Relaxed crystal structures

SrB2O4 (P21/c), relaxed in r2SCAN+rVV10:
{"group": "P2_1/c", "cell": {"a": 5.341, "b": 11.321, "c": 4.88, "beta": 109.22}, "sites": [["Sr", "4e", 0.1863, 0.1035, 0.3263], ["B", "4e", 0.2703, 0.7286, 0.8013], ["B", "4e", 0.4627, 0.5847, 0.5517], ["O", "4e", 0.1091, 0.7373, 0.9956], ["O", "4e", 0.2894, 0.0104, 0.8584], ["O", "4e", 0.3653, 0.6077, 0.7923], ["O", "4e", 0.5001, 0.1907, 0.0901]]}

SrSi(BO3)2 (R-3), relaxed in r2SCAN+rVV10:
{"group": "R-3", "cell": {"a": 4.683, "c": 15.927}, "sites": [["Sr", "3a", 0, 0, 0], ["Si", "3b", 0, 0, 0.5], ["B", "6c", 0, 0, 0.2273], ["O", "18f", 0.2465, -0.0771, 0.2322]]}

SrGe(BO3)2 (R-3), relaxed in r2SCAN+rVV10:
{"group": "R-3", "cell": {"a": 4.774, "c": 16.281}, "sites": [["Sr", "3a", 0, 0, 0], ["Ge", "3b", 0, 0, 0.5], ["B", "6c", 0, 0, 0.2296], ["O", "18f", 0.2512, -0.0624, 0.2345]]}

Sr4Hf3Si(BO3)8 (R-3), relaxed in r2SCAN+rVV10:
{"group": "R-3", "cell": {"a": 9.878, "c": 16.331}, "sites": [["Sr", "3a", 0, 0, 0], ["Sr", "9e", 0.5, 0, 0], ["Si", "3b", 0, 0, 0.5], ["Hf", "9d", 0.5, 0, 0.5], ["B", "6c", 0, 0, 0.2432], ["B", "18f", 0.4908, 0.5077, 0.2349], ["O", "18f", 0.8808, 0.0318, 0.2441], ["O", "18f", 0.3759, 0.0201, 0.2382], ["O", "18f", 0.8945, 0.5386, 0.2436], ["O", "18f", 0.3692, 0.5381, 0.2308]]}

SrHf(BO3)2 (P-31c), relaxed in r2SCAN+rVV10:
{"group": "P-31c", "cell": {"a": 5.02, "c": 11.041}, "sites": [["Sr", "2c", "1/3", "2/3", 0.25], ["Hf", "2b", 0, 0, 0], ["B", "4f", "2/3", "1/3", 0.1079], ["O", "12i", 0.9088, 0.2788, 0.1107]]}

SrHf(BO3)2 (R-3c), relaxed in r2SCAN+rVV10:
{"group": "R-3c", "cell": {"a": 5.01, "c": 33.242}, "sites": [["Sr", "6a", 0, 0, 0.25], ["Hf", "6b", 0, 0, 0], ["B", "12c", 0, 0, 0.3696], ["O", "36f", 0.0911, 0.7219, 0.037]]}

Sr4Hf3Si(BO3)8 (P-1), relaxed in r2SCAN+rVV10:
{"group": "P-1", "cell": {"a": 17.143, "b": 4.914, "c": 6.139, "alpha": 89.79, "beta": 62.66, "gamma": 89.91}, "sites": [["Si", "1a", 0, 0, 0], ["Hf", "2i", 0.2457, 0.4861, 0.0044], ["Hf", "1d", 0.5, 0, 0], ["Sr", "1g", 0, 0.5, 0.5], ["Sr", "2i", 0.2348, -0.0035, 0.5127], ["Sr", "1h", 0.5, 0.5, 0.5], ["B", "2i", 0.894, 0.4999, 0.1877], ["B", "2i", 0.121, -0.0125, 0.2118], ["B", "2i", 0.3771, 0.505, 0.2264], ["B", "2i", 0.6332, 0.0135, 0.2175], ["O", "2i", 0.949, 0.2982, 0.1958], ["O", "2i", 0.9097, 0.778, 0.1877], ["O", "2i", 0.0486, 0.9069, 0.1896], ["O", "2i", 0.1735, 0.794, 0.2402], ["O", "2i", 0.1384, 0.2536, 0.2328], ["O", "2i", 0.3008, 0.4046, 0.2355], ["O", "2i", 0.4409, 0.3312, 0.2189], ["O", "2i", 0.3886, 0.7804, 0.2333], ["O", "2i", 0.5574, 0.9125, 0.226], ["O", "2i", 0.6969, 0.8442, 0.2169], ["O", "2i", 0.6454, 0.2891, 0.2161], ["O", "2i", 0.8123, 0.4258, 0.2164]]}
